Relaxed surfaces of Hg4BeSe5 (I-4)

Miller indices refer to the conventional cell with roughly a = 9.5 Å, c = 6.0 Å. A slab's termination, or an adsorbate's site, needn't be the most stable one. Unless it was free, the lattice is the bulk crystal's, which may come from another functional.

A (210) slab (5 Be, 20 Hg and 25 Se atoms), relaxed in r2SCAN+D3(BJ):
50
Lattice="5.9565 0 0 0 20.8795 0 0 0 22.9625" pbc="T T F"
Se 4.446 0.025 6.965
Se 4.582 16.639 6.966
Se 4.205 8.615 7.063
Se 4.355 12.089 7.162
Se 4.775 4.206 7.419
Hg 3.413 14.444 7.659
Hg 3.318 6.296 7.826
Hg 3.281 18.721 7.786
Hg 3.239 2.141 7.868
Be 3.263 10.378 7.889
Hg 5.867 8.343 9.08
Be 5.855 4.167 9.345
Se 1.641 10.363 9.284
Hg 5.856 12.405 9.32
Se 1.361 14.623 9.31
Hg 5.748 20.877 9.257
Se 1.168 2.305 9.417
Se 1.195 6.023 9.384
Hg 5.714 16.788 9.369
Se 1.503 18.832 9.665
Se 4.612 4.137 11.251
Hg 2.97 6.269 11.341
Se 4.142 20.629 11.446
Hg 2.871 2.128 11.494
Se 4.566 8.352 11.481
Hg 2.871 14.575 11.468
Se 4.142 16.954 11.516
Be 2.82 18.792 11.481
Hg 2.97 10.435 11.621
Se 4.612 12.567 11.712
Se 1.503 18.751 13.298
Se 1.168 14.398 13.545
Hg 5.856 4.298 13.642
Se 1.195 10.68 13.578
Be 5.855 12.537 13.618
Hg 5.714 20.795 13.593
Se 1.361 2.081 13.652
Se 1.641 6.34 13.679
Hg 5.748 16.707 13.706
Hg 5.867 8.361 13.882
Be 3.263 6.325 15.074
Hg 3.318 10.407 15.136
Hg 3.239 14.563 15.095
Hg 3.281 18.862 15.176
Hg 3.413 2.26 15.304
Se 4.775 12.498 15.544
Se 4.355 4.614 15.8
Se 4.205 8.089 15.9
Se 4.582 0.064 15.996
Se 4.446 16.679 15.997

A (210) slab (8 Be, 32 Hg and 40 Se atoms), relaxed in r2SCAN+D3(BJ) with the first 28 atoms held:
80
Lattice="5.9565 0 0 0 20.8795 0 0 0 29.2263" pbc="T T F"
Hg 2.987 10.549 11.523
Se 4.236 20.644 11.528
Hg 2.969 14.574 11.59
Se 4.699 12.575 11.717
Se 1.721 18.745 13.334
Se 1.257 10.675 13.522
Hg 5.948 16.746 13.46
Hg 0.009 20.77 13.527
Se 1.489 2.088 13.569
Hg 0.009 4.285 13.611
Be 0 12.528 13.569
Se 1.257 14.38 13.616
Hg 5.948 8.31 13.678
Se 1.721 6.311 13.805
Se 4.699 12.481 15.422
Hg 2.969 10.482 15.548
Se 4.236 4.411 15.61
Hg 2.987 14.507 15.615
Be 2.978 6.264 15.657
Se 4.236 8.116 15.704
Se 4.467 16.704 15.657
Hg 2.987 18.901 15.699
Hg 2.969 2.046 15.766
Se 4.699 0.047 15.892
Se 1.721 6.217 17.51
Hg 5.948 4.218 17.636
Hg 0.009 8.243 17.703
Se 1.257 19.027 17.698
Se 4.624 16.64 6.934
Se 4.579 0.028 6.995
Se 4.274 8.607 7.05
Se 4.4 12.116 7.143
Se 4.872 4.257 7.407
Hg 3.444 14.467 7.696
Hg 3.371 2.166 7.839
Hg 3.372 18.744 7.8
Hg 3.364 6.309 7.882
Be 3.337 10.381 7.86
Hg 5.939 8.305 9.059
Se 1.677 10.373 9.214
Hg 5.794 0.021 9.341
Be 0.018 4.194 9.318
Hg 5.912 12.441 9.271
Hg 5.876 16.817 9.26
Se 1.272 2.317 9.376
Se 1.451 14.618 9.395
Se 1.3 6.039 9.482
Se 1.607 18.865 9.693
Se 4.727 4.153 11.224
Hg 3.003 2.164 11.426
Se 4.557 8.403 11.415
Se 4.247 16.939 11.415
Hg 3.073 6.238 11.515
Be 2.964 18.784 11.492
Be 5.943 0.008 17.735
Hg 0.095 12.554 17.711
Se 1.268 1.852 17.811
Se 1.578 10.388 17.811
Hg 0.025 16.627 17.801
Se 1.749 14.639 18.002
Se 4.585 20.806 19.534
Se 4.278 12.753 19.744
Se 4.429 4.173 19.831
Be 2.996 14.598 19.909
Se 4.251 16.475 19.85
Hg 2.816 18.77 19.885
Hg 2.897 1.975 19.966
Hg 2.934 6.351 19.955
Se 4.656 8.418 20.012
Hg 2.961 10.486 20.168
Hg 0.386 12.483 21.344
Hg 0.393 0.047 21.427
Be 0.359 8.411 21.367
Hg 0.393 16.625 21.387
Hg 0.466 4.324 21.53
Se 1.894 14.535 21.819
Se 1.422 6.675 22.083
Se 1.296 10.184 22.177
Se 1.6 18.764 22.231
Se 1.646 2.151 22.292
